Relaxed structures: P21/m Zn3Mo2O9(001) on I41/a BaWO4(112)

1 cell of Zn3Mo2O9(001) on 1 of BaWO4(112), with [010] along [11-1]; the film is strained by +4.8% and +2.7% in the plane and −3.1% along its normal. The learned potential PET-MAD placed the film on the substrate, for up to three pairs of terminations. DFT then relaxed up to 6 Å on each side of the interface, with the rest of the substrate held and the rest of the film rigid, and the same atoms of each slab alone.

The interface (12 Ba, 12 Mo, 102 O, 12 W and 18 Zn atoms), relaxed in r2SCAN+rVV10:
156
Lattice="7.4277 0 0 0 7.9324 0 0 0 53.76" pbc="T T F"
O 0.768 6.299 6.501
O 4.788 6.53 7.296
O 2.677 0.56 7.522
O 5.346 1.484 7.838
W 4.262 0.067 8.125
W 0.541 5.858 8.148
Ba 0.523 1.808 8.241
Ba 4.354 4.049 8.171
O 6.94 4.368 8.207
O 2.139 5.38 8.823
O 7.337 7.299 9.039
O 2.757 2.469 9.779
O 4.187 7.617 9.881
O 6.998 2.504 10.643
O 4.807 4.383 10.814
O 0.027 5.342 11.316
W 2.684 2.002 11.498
W 6.388 3.934 11.514
Ba 2.673 5.97 11.475
Ba 6.376 7.89 11.513
O 1.617 0.581 11.647
O 4.275 1.574 12.184
O 2.043 3.406 12.395
O 4.874 6.358 13.132
O 6.298 3.557 13.252
O 1.701 6.51 13.989
O 6.897 0.409 14.2
O 2.138 1.423 14.681
W 1.074 0 14.869
Ba 4.788 1.983 14.869
Ba 1.074 3.966 14.869
W 4.788 5.949 14.869
O 3.724 4.526 15.057
O 6.393 5.54 15.538
O 4.161 7.372 15.748
O 6.992 2.392 16.485
O 0.989 7.523 16.606
O 3.819 2.543 17.342
O 1.587 4.375 17.553
O 4.256 5.389 18.034
Ba 3.192 0 18.222
W 6.906 1.983 18.222
W 3.192 3.966 18.222
Ba 6.906 5.949 18.222
O 5.842 0.56 18.41
O 1.083 1.574 18.891
O 6.279 3.406 19.102
O 1.682 6.358 19.838
O 3.106 3.557 19.959
O 5.937 6.51 20.696
O 3.716 0.438 20.919
O 6.36 1.43 21.387
W 5.314 0 21.575
Ba 1.606 1.984 21.55
Ba 5.31 3.981 21.604
W 1.599 5.966 21.577
O 0.544 4.536 21.769
O 3.213 5.596 22.237
O 0.939 7.398 22.408
O 5.209 7.554 23.314
O 3.736 2.585 23.376
O 0.575 2.498 23.917
O 5.907 4.484 24.329
O 1.151 5.418 24.581
W 0.118 3.976 24.819
Ba 7.385 0.02 24.866
O 2.629 0.557 25.029
Ba 3.748 5.917 25.019
W 3.58 2.056 25.06
O 5.236 1.708 25.715
O 2.806 3.4 25.95
O 0.164 3.559 26.532
O 5.458 7.021 26.9
O 0.581 0.463 27.363
O 2.539 6.19 27.433
Zn 5.276 0.987 27.522
O 5.091 4.292 27.564
Zn 1.644 4.382 27.596
O 3.302 1.008 27.797
Mo 2.012 7.781 28.149
Mo 5.792 5.732 28.176
O 0.11 5.581 28.297
O 5.846 0.954 29.294
O 2.018 3.719 29.355
O 5.207 6.007 29.834
O 1.775 7.754 29.893
Mo 5.606 1.171 31.032
Mo 1.845 4.115 31.068
O 5.563 2.921 31.261
Zn 5.55 4.839 31.34
O 0.356 5.028 31.43
O 4.101 0.428 31.628
Zn 1.925 0.641 31.644
O 3.239 5.066 31.594
O 6.99 0.416 31.828
O 1.846 2.57 31.935
O 5.565 5.756 33.035
Zn 3.706 6.524 33.079
Zn 7.422 6.538 33.072
O 1.854 7.309 33.117
O 5.572 2.562 34.216
Zn 5.573 4.5 34.508
O 0.39 4.836 34.467
O 3.312 4.831 34.462
O 4.098 0.111 34.622
O 7.032 0.106 34.62
Zn 1.859 0.432 34.739
O 1.846 2.37 34.923
Mo 5.567 1.015 35.068
Mo 1.851 4.114 35.187
O 5.564 4.696 36.409
O 1.851 7.705 36.547
O 5.566 1.355 36.795
O 1.855 4.371 36.928
Mo 5.567 4.946 38.151
Mo 1.851 0.116 38.273
O 5.573 6.689 38.418
Zn 5.559 0.695 38.605
O 0.386 1.022 38.723
O 3.328 1.01 38.722
Zn 1.867 4.561 38.829
O 4.103 4.231 38.874
O 7.026 4.224 38.874
O 1.846 6.502 39.124
O 5.565 1.755 40.223
Zn 3.706 2.523 40.268
Zn 7.422 2.538 40.261
O 1.854 3.308 40.306
O 5.572 6.494 41.405
Zn 5.573 0.5 41.697
O 0.39 0.836 41.655
O 3.312 0.831 41.65
O 4.098 4.043 41.811
O 7.032 4.038 41.808
Zn 1.859 4.364 41.927
O 1.846 6.302 42.112
Mo 5.567 4.947 42.257
Mo 1.851 0.114 42.376
O 5.559 0.791 43.597
O 1.855 3.616 43.71
O 5.565 5.284 43.975
O 1.856 0.386 44.104
Mo 5.565 1.033 45.335
Mo 1.852 3.95 45.434
O 5.573 2.754 45.67
Zn 5.561 4.656 45.829
O 0.377 4.848 45.868
O 3.331 4.839 45.875
O 4.093 0.336 46.049
O 7.037 0.329 46.04
Zn 1.851 0.538 46.045
O 1.844 2.435 46.319
Zn 3.707 6.497 47.08
Zn 7.422 6.496 47.076
O 5.564 5.96 47.199
O 1.851 7.011 47.251

The strained slab of P21/m Zn3Mo2O9(001) alone (12 Mo, 54 O and 18 Zn atoms), relaxed in r2SCAN+rVV10:
84
Lattice="7.4277 0 0 0 7.9324 0 0 0 33.6" pbc="T T F"
O 5.461 6.681 6.652
O 0.35 0.941 7.03
O 3.262 1.004 6.963
O 7.012 4.23 6.963
O 4.096 4.201 7.077
O 1.842 6.431 7.241
Zn 5.059 0.465 7.264
Zn 1.372 4.642 7.455
Mo 5.514 5.092 7.471
Mo 1.789 0.237 7.655
O 5.614 0.89 8.999
O 1.859 3.778 9.055
O 5.585 5.371 9.225
O 1.823 0.386 9.422
Mo 5.586 1.112 10.743
Mo 1.869 4.134 10.787
O 5.579 2.85 11.024
Zn 5.512 4.79 11.046
O 0.442 5.09 11.21
O 3.327 5.07 11.206
Zn 1.833 0.631 11.312
O 4.135 0.334 11.405
O 7.032 0.339 11.435
O 1.86 2.58 11.621
O 5.579 5.766 12.72
Zn 0.008 6.548 12.758
Zn 3.72 6.534 12.765
O 1.868 7.319 12.802
O 5.586 2.572 13.901
O 3.326 4.842 14.147
Zn 5.588 4.511 14.193
O 0.404 4.846 14.152
O 4.112 0.122 14.307
O 7.046 0.116 14.305
Zn 1.873 0.442 14.424
O 1.86 2.381 14.608
Mo 5.581 1.026 14.753
Mo 1.865 4.124 14.872
O 5.579 4.707 16.094
O 1.865 7.716 16.232
O 5.58 1.366 16.48
O 1.869 4.381 16.613
Mo 5.581 4.956 17.837
Mo 1.866 0.126 17.959
O 5.587 6.699 18.103
Zn 5.573 0.706 18.29
O 0.4 1.033 18.408
O 3.342 1.021 18.407
Zn 1.881 4.572 18.515
O 4.117 4.242 18.559
O 7.04 4.235 18.559
O 1.86 6.512 18.809
O 5.579 1.766 19.909
Zn 0.008 2.548 19.946
Zn 3.72 2.534 19.953
O 1.868 3.319 19.991
O 5.586 6.504 21.09
O 0.404 0.846 21.34
O 3.326 0.841 21.336
Zn 5.588 0.51 21.382
O 7.046 4.048 21.494
O 4.112 4.054 21.496
Zn 1.873 4.374 21.613
O 1.86 6.313 21.797
Mo 5.581 4.958 21.942
Mo 1.865 0.124 22.061
O 5.573 0.801 23.282
O 1.869 3.626 23.395
O 5.579 5.295 23.66
O 1.87 0.397 23.789
Mo 5.579 1.044 25.02
Mo 1.866 3.96 25.12
O 5.587 2.765 25.356
Zn 5.575 4.667 25.514
O 3.345 4.85 25.561
O 0.391 4.858 25.554
O 4.107 0.347 25.734
O 7.051 0.339 25.725
Zn 1.865 0.548 25.73
O 1.858 2.445 26.004
Zn 0.008 6.506 26.761
Zn 3.721 6.508 26.765
O 5.578 5.971 26.884
O 1.865 7.022 26.936

The interface (12 Ba, 12 Mo, 102 O, 12 W and 18 Zn atoms), relaxed in r2SCAN+rVV10:
156
Lattice="7.4277 0 0 0 7.9324 0 0 0 56" pbc="T T F"
O 0.768 6.299 7.463
O 4.788 6.53 8.258
O 2.677 0.56 8.484
O 5.346 1.484 8.8
W 4.262 0.067 9.087
Ba 4.354 4.049 9.134
W 0.541 5.858 9.11
Ba 0.523 1.808 9.203
O 6.94 4.368 9.169
O 2.139 5.38 9.785
O 7.337 7.299 10.001
O 2.757 2.469 10.741
O 4.187 7.617 10.843
O 6.998 2.504 11.605
O 4.807 4.383 11.776
O 0.027 5.342 12.278
Ba 2.673 5.97 12.437
W 2.684 2.002 12.461
W 6.388 3.934 12.477
Ba 6.376 7.89 12.475
O 1.617 0.581 12.609
O 4.275 1.574 13.147
O 2.043 3.406 13.357
O 4.874 6.358 14.094
O 6.298 3.557 14.214
O 1.701 6.51 14.951
O 6.897 0.409 15.162
O 2.138 1.423 15.643
W 1.074 0 15.831
Ba 4.788 1.983 15.831
Ba 1.074 3.966 15.831
W 4.788 5.949 15.831
O 3.724 4.526 16.019
O 6.393 5.54 16.5
O 4.161 7.372 16.711
O 6.992 2.392 17.447
O 0.989 7.523 17.568
O 3.819 2.543 18.304
O 1.587 4.375 18.515
O 4.256 5.389 18.996
Ba 3.192 0 19.184
W 6.906 1.983 19.184
W 3.192 3.966 19.184
Ba 6.906 5.949 19.184
O 5.842 0.56 19.372
O 1.083 1.574 19.853
O 6.279 3.406 20.064
O 1.682 6.358 20.801
O 3.106 3.557 20.921
O 5.937 6.51 21.658
O 3.678 0.386 21.856
O 6.341 1.393 22.436
Ba 1.596 2.038 22.543
W 1.605 5.969 22.534
W 5.268 7.903 22.547
Ba 5.303 3.947 22.629
O 0.501 4.586 22.733
O 3.18 5.511 23.244
O 1.022 7.428 23.37
O 3.758 2.275 24.219
O 5.154 7.438 24.264
O 0.548 2.676 24.979
O 5.814 4.598 25.356
Ba 7.382 0.142 25.685
O 1.013 5.574 25.733
W 0.008 4.097 25.933
W 3.659 2.061 25.995
Ba 3.585 6.009 25.961
O 2.565 0.627 26.205
O 5.403 1.721 26.402
O 2.937 3.6 26.492
O 7.348 3.702 27.64
O 0.062 0.618 28.265
O 3.673 1.85 28.292
Zn 5.681 1.458 28.401
Zn 1.841 1.296 28.501
O 3.772 5.226 29.066
Zn 3.654 3.327 29.483
O 5.194 7.643 29.561
O 1.514 2.948 29.685
O 5.888 2.91 29.73
Zn 7.388 7.364 29.735
O 2.293 7.575 29.694
O 7.381 5.479 29.817
Mo 3.779 6.698 30.071
Mo 7.413 3.746 30.152
O 3.72 3.275 31.413
O 0.013 0.168 31.522
O 3.83 6.375 31.795
O 0.016 3.663 31.904
Mo 3.743 2.946 33.126
Mo 0.027 7.776 33.248
O 3.748 1.203 33.393
Zn 3.735 7.197 33.58
O 1.504 6.882 33.697
O 5.99 6.87 33.697
Zn 0.043 3.331 33.804
O 2.278 3.661 33.849
O 5.202 3.668 33.849
O 0.022 1.39 34.099
Zn 1.882 5.369 35.243
Zn 5.597 5.354 35.236
O 3.741 6.137 35.198
O 0.03 4.584 35.28
O 3.748 1.398 36.38
O 1.488 7.061 36.625
O 5.994 7.056 36.63
Zn 3.749 7.392 36.671
O 2.273 3.849 36.785
O 5.207 3.854 36.783
Zn 0.035 3.528 36.902
O 0.022 1.59 37.087
Mo 3.743 2.945 37.231
Mo 0.026 7.778 37.351
O 3.74 7.196 38.572
O 0.026 4.187 38.71
O 3.741 2.604 38.959
O 0.031 7.521 39.092
Mo 3.743 6.947 40.315
Mo 0.027 3.844 40.437
O 3.748 5.204 40.581
Zn 3.735 3.265 40.768
O 1.504 2.95 40.886
O 5.99 2.938 40.886
Zn 0.043 7.331 40.993
O 2.278 7.661 41.038
O 5.202 7.668 41.037
O 0.022 5.39 41.288
Zn 1.882 1.437 42.432
Zn 5.597 1.422 42.424
O 3.741 2.205 42.387
O 0.03 0.652 42.469
O 3.748 5.399 43.568
O 1.481 3.164 43.748
O 6.008 3.15 43.802
Zn 3.713 3.447 43.882
O 2.279 7.886 43.969
O 5.171 7.899 43.984
Zn 0.085 7.607 44.14
O 0.016 5.672 44.155
Mo 0.036 3.935 44.444
Mo 3.733 6.954 44.399
O 3.694 3.159 45.771
O 0.039 0.272 45.954
O 3.723 6.606 46.132
O 0.091 3.744 46.19
Mo 3.656 3.044 47.542
Zn 4.224 7.517 47.699
Mo 0.094 7.931 47.71
Zn 6.939 3.235 47.894
O 3.621 1.315 48.007
O 1.495 7.04 48.142
O 2.256 3.805 48.165
O 5.163 3.771 48.221
O 5.999 7.089 48.196
O 0.132 1.595 48.522

The strained slab of P21/m Zn3Mo2O9(001) alone (12 Mo, 54 O and 18 Zn atoms), relaxed in r2SCAN+rVV10:
84
Lattice="7.4277 0 0 0 7.9324 0 0 0 33.6" pbc="T T F"
O 3.742 1.908 6.633
O 0.028 0.832 6.689
Zn 1.886 1.38 6.835
Zn 5.598 1.381 6.834
O 3.737 5.247 7.59
O 1.494 3.136 7.878
O 5.989 3.14 7.875
Zn 3.742 3.345 7.868
O 5.21 7.668 8.044
Zn 0.026 7.482 8.082
O 2.275 7.672 8.05
O 0.031 5.576 8.246
Mo 3.742 6.759 8.481
Mo 0.028 3.855 8.584
O 3.743 3.213 9.809
O 0.026 0.161 9.941
O 3.746 6.428 10.204
O 0.026 3.603 10.318
Mo 3.744 2.931 11.54
Mo 0.028 7.761 11.662
O 3.75 1.188 11.806
Zn 3.736 7.182 11.993
O 1.505 6.867 12.111
O 5.991 6.854 12.111
Zn 0.044 3.316 12.218
O 2.279 3.646 12.263
O 5.203 3.653 12.262
O 0.023 1.375 12.513
Zn 5.598 5.339 13.649
O 3.741 6.122 13.612
O 0.031 4.568 13.694
Zn 1.883 5.354 13.657
O 3.749 1.383 14.793
O 1.489 7.046 15.039
O 5.995 7.041 15.044
Zn 3.75 7.377 15.085
O 2.274 3.833 15.199
O 5.208 3.839 15.197
Zn 0.036 3.513 15.316
O 0.023 1.575 15.5
Mo 3.744 2.93 15.645
Mo 0.028 7.763 15.764
O 3.741 7.181 16.986
O 0.028 4.171 17.124
O 3.742 2.589 17.372
O 0.032 7.506 17.505
Mo 3.744 6.931 18.729
Mo 0.028 3.829 18.85
O 3.75 5.189 18.995
Zn 3.736 3.25 19.182
O 1.505 2.935 19.299
O 5.991 2.922 19.3
Zn 0.044 7.316 19.407
O 2.279 7.646 19.451
O 5.203 7.653 19.451
O 0.023 5.375 19.701
Zn 1.883 1.422 20.845
Zn 5.598 1.407 20.838
O 3.741 2.189 20.8
O 0.031 0.636 20.883
O 3.749 5.383 21.982
O 1.482 3.149 22.162
O 6.009 3.134 22.215
Zn 3.714 3.432 22.296
O 2.28 7.871 22.383
O 5.172 7.884 22.398
O 0.017 5.657 22.568
Zn 0.086 7.592 22.553
Mo 3.734 6.938 22.812
Mo 0.037 3.92 22.858
O 3.695 3.143 24.185
O 0.04 0.257 24.368
O 3.724 6.591 24.546
O 0.092 3.729 24.604
Mo 3.657 3.029 25.956
Zn 4.225 7.502 26.113
Mo 0.095 7.915 26.124
Zn 6.941 3.22 26.308
O 3.622 1.299 26.421
O 2.257 3.789 26.579
O 5.164 3.756 26.635
O 1.496 7.025 26.555
O 6 7.074 26.61
O 0.133 1.58 26.936

The interface (12 Ba, 12 Mo, 102 O, 12 W and 18 Zn atoms), relaxed in r2SCAN+rVV10:
156
Lattice="7.4277 0 0 0 7.9324 0 0 0 56" pbc="T T F"
O 0.768 6.299 6.722
O 4.788 6.53 7.518
O 2.677 0.56 7.743
O 5.346 1.484 8.059
W 4.262 0.067 8.346
Ba 4.354 4.049 8.393
O 6.94 4.368 8.428
W 0.541 5.858 8.37
Ba 0.523 1.808 8.462
O 2.139 5.38 9.045
O 7.337 7.299 9.26
O 2.757 2.469 10
O 4.187 7.617 10.102
O 6.998 2.504 10.864
O 4.807 4.383 11.035
O 0.027 5.342 11.537
W 2.684 2.002 11.72
W 6.388 3.934 11.736
Ba 2.673 5.97 11.696
Ba 6.376 7.89 11.734
O 1.617 0.581 11.868
O 4.275 1.574 12.406
O 2.043 3.406 12.616
O 4.874 6.358 13.353
O 6.298 3.557 13.473
O 1.701 6.51 14.21
O 6.897 0.409 14.421
O 2.138 1.423 14.902
W 1.074 0 15.09
Ba 4.788 1.983 15.09
Ba 1.074 3.966 15.09
W 4.788 5.949 15.09
O 3.724 4.526 15.278
O 6.393 5.54 15.759
O 4.161 7.372 15.97
O 6.992 2.392 16.706
O 0.989 7.523 16.827
O 3.819 2.543 17.564
O 1.587 4.375 17.774
O 4.256 5.389 18.255
Ba 3.192 0 18.443
W 6.906 1.983 18.443
W 3.192 3.966 18.443
Ba 6.906 5.949 18.443
O 5.842 0.56 18.631
O 1.083 1.574 19.112
O 6.279 3.406 19.323
O 1.682 6.358 20.06
O 3.106 3.557 20.18
O 5.937 6.51 20.917
O 3.704 0.418 21.125
O 6.38 1.405 21.694
W 1.597 5.945 21.785
W 5.297 7.92 21.8
Ba 1.618 2.017 21.856
Ba 5.34 3.963 21.862
O 0.532 4.531 21.989
O 3.196 5.516 22.443
O 0.996 7.368 22.671
O 3.801 2.463 23.426
O 5.182 7.45 23.511
O 0.564 2.675 24.495
O 5.848 4.508 24.885
Ba 7.362 0.14 25.044
O 0.994 5.511 25.14
Ba 3.569 5.922 25.108
W 3.68 1.992 25.165
O 2.628 0.542 25.269
W 0.028 4.058 25.492
O 5.27 1.568 25.818
O 3.01 3.372 26.04
O 0.042 3.802 27.271
O 0.518 0.476 27.514
O 4.362 5.707 27.561
Zn 0.334 4.298 29.113
Mo 4.148 5.045 29.137
Mo 0.471 0.062 29.18
O 2.675 4.048 29.311
O 0.55 6.233 29.259
O 5.593 4.082 29.54
O 6.34 0.702 29.826
O 1.888 0.864 29.927
Zn 4.44 0.38 30.206
O 4.051 6.479 30.208
Zn 2.25 2.683 30.863
O 0.462 3.588 30.962
O 4.159 2.013 31.137
Zn 5.992 2.911 31.217
O 0.463 6.892 32.195
Zn 0.62 4.917 32.41
O 2.705 4.631 32.459
O 5.592 4.565 32.461
O 6.457 1.467 32.635
O 1.908 1.471 32.678
Zn 3.93 1.086 32.809
O 4.199 7.105 32.94
Mo 0.452 0.513 33.055
Mo 4.163 5.346 33.174
O 0.449 4.764 34.396
O 4.163 1.755 34.533
O 0.45 0.172 34.782
O 4.167 5.09 34.915
Mo 0.452 4.515 36.138
Mo 4.164 1.412 36.26
O 0.457 2.772 36.405
Zn 0.443 0.833 36.592
O 2.699 0.506 36.71
O 5.64 0.518 36.709
Zn 4.179 4.899 36.817
O 1.911 5.236 36.861
O 6.415 5.229 36.861
O 4.159 2.958 37.111
Zn 2.306 6.923 38.248
O 0.449 7.705 38.21
O 4.166 6.152 38.292
Zn 6.018 6.937 38.255
O 0.457 2.967 39.392
O 2.703 0.692 39.642
O 5.625 0.697 39.637
Zn 0.458 1.028 39.684
O 1.916 5.423 39.795
O 6.41 5.417 39.798
Zn 4.171 5.096 39.914
O 4.159 3.158 40.099
Mo 0.452 4.513 40.244
Mo 4.163 1.414 40.363
O 0.449 0.832 41.585
O 4.163 5.755 41.722
O 0.45 4.173 41.971
O 4.167 1.157 42.104
Mo 0.452 0.583 43.327
Mo 4.164 5.413 43.449
O 0.457 6.772 43.594
Zn 0.242 4.837 43.738
O 2.754 4.453 43.889
O 5.63 4.494 43.872
Zn 4.375 0.98 43.986
O 6.419 1.292 44.043
O 1.858 1.354 44.066
O 4.148 6.974 44.304
Zn 2.291 3.002 45.392
O 0.438 3.837 45.376
O 4.178 2.225 45.457
Zn 5.99 3.103 45.674
Zn 0.719 5.286 46.56
O 2.623 4.777 46.818
O 5.586 4.771 46.79
Zn 3.926 0.996 46.871
O 0.419 7.055 46.942
O 1.998 1.635 47.016
O 6.415 1.689 47.079
Mo 0.464 0.805 47.581
Mo 4.134 5.448 47.596
O 4.137 7.253 47.588
O 4.153 4.92 49.195
O 0.497 0.732 49.261

The strained slab of P21/m Zn3Mo2O9(001) alone (12 Mo, 54 O and 18 Zn atoms), relaxed in r2SCAN+rVV10:
84
Lattice="7.4277 0 0 0 7.9324 0 0 0 35.84" pbc="T T F"
O 4.143 5.208 6.903
O 0.476 1.015 6.997
Mo 0.49 0.491 8.597
Mo 4.167 5.139 8.583
O 0.491 6.621 8.6
O 5.647 4.264 9.1
O 2.634 4.306 9.15
O 4.198 6.817 9.227
Zn 0.691 4.933 9.292
O 1.999 1.163 9.38
O 6.465 1.167 9.403
Zn 3.929 0.656 9.618
Zn 6.058 2.848 10.52
O 0.451 3.714 10.719
O 4.189 2.107 10.8
Zn 2.332 2.926 10.77
O 0.469 6.902 11.868
O 2.772 4.577 12.123
O 5.634 4.638 12.14
Zn 0.264 4.961 12.19
O 1.878 1.487 12.295
O 6.433 1.46 12.315
Zn 4.373 1.111 12.441
O 4.153 7.108 12.516
Mo 0.465 0.528 12.731
Mo 4.176 5.362 12.85
O 0.462 4.779 14.072
O 4.176 1.77 14.209
O 0.463 0.187 14.458
O 4.18 5.105 14.591
Mo 0.465 4.53 15.814
Mo 4.177 1.427 15.936
O 0.47 2.787 16.081
Zn 0.456 0.848 16.267
O 2.712 0.521 16.385
O 5.653 0.533 16.385
Zn 4.192 4.914 16.492
O 6.428 5.244 16.537
O 1.924 5.251 16.537
O 4.172 2.974 16.787
Zn 2.319 6.938 17.924
Zn 6.031 6.952 17.931
O 0.462 7.72 17.886
O 4.179 6.167 17.968
O 0.47 2.982 19.067
O 2.716 0.708 19.318
O 5.638 0.712 19.313
Zn 0.471 1.043 19.359
O 1.929 5.438 19.471
O 6.423 5.432 19.473
Zn 4.184 5.112 19.59
O 4.172 3.173 19.774
Mo 0.465 4.528 19.919
Mo 4.176 1.429 20.038
O 0.462 0.847 21.26
O 4.176 5.77 21.398
O 0.463 4.188 21.646
O 4.18 1.173 21.779
Mo 0.465 0.598 23.003
Mo 4.177 5.428 23.125
O 0.47 6.787 23.269
Zn 0.255 4.852 23.414
O 5.643 4.509 23.548
O 2.767 4.468 23.565
Zn 4.388 0.996 23.662
O 6.432 1.308 23.718
O 1.871 1.369 23.742
O 4.161 6.989 23.98
O 4.191 2.24 25.133
Zn 2.304 3.017 25.068
O 0.451 3.853 25.051
Zn 6.003 3.118 25.35
Zn 0.732 5.302 26.235
Zn 3.939 1.011 26.547
O 2.636 4.792 26.493
O 5.599 4.786 26.465
O 0.432 7.07 26.617
O 2.011 1.65 26.692
O 6.428 1.704 26.755
Mo 0.477 0.82 27.257
Mo 4.147 5.463 27.271
O 4.15 7.268 27.264
O 0.51 0.747 28.936
O 4.166 4.936 28.871
